Relaxed point defects in Er4As3Sb (Pm-3m)

Each is one defect in a periodic cell, named by the atoms that it adds and removes. Nearby atoms may have rearranged, and its site needn't be the most stable one. Unless it was free, the lattice is the bulk crystal's, which may come from another functional.

One interstitial H atom (As3Er4HSb), relaxed in r2SCAN+rVV10 with the lattice free:
9
Lattice="5.8377 0.024 0.024 0.024 5.8431 -0.0348 0.024 -0.0348 5.8431" pbc="T T T"
As 3.028 2.968 0.035
Sb 0.1 5.839 -0.03
Er 3.001 0.046 0.055
Er 0.124 2.915 0.077
H 0.911 2.037 2.046
Er 0.124 0.068 2.925
Er 2.986 2.937 2.946
As 3.028 0.026 2.977
As 5.852 3.086 3.095
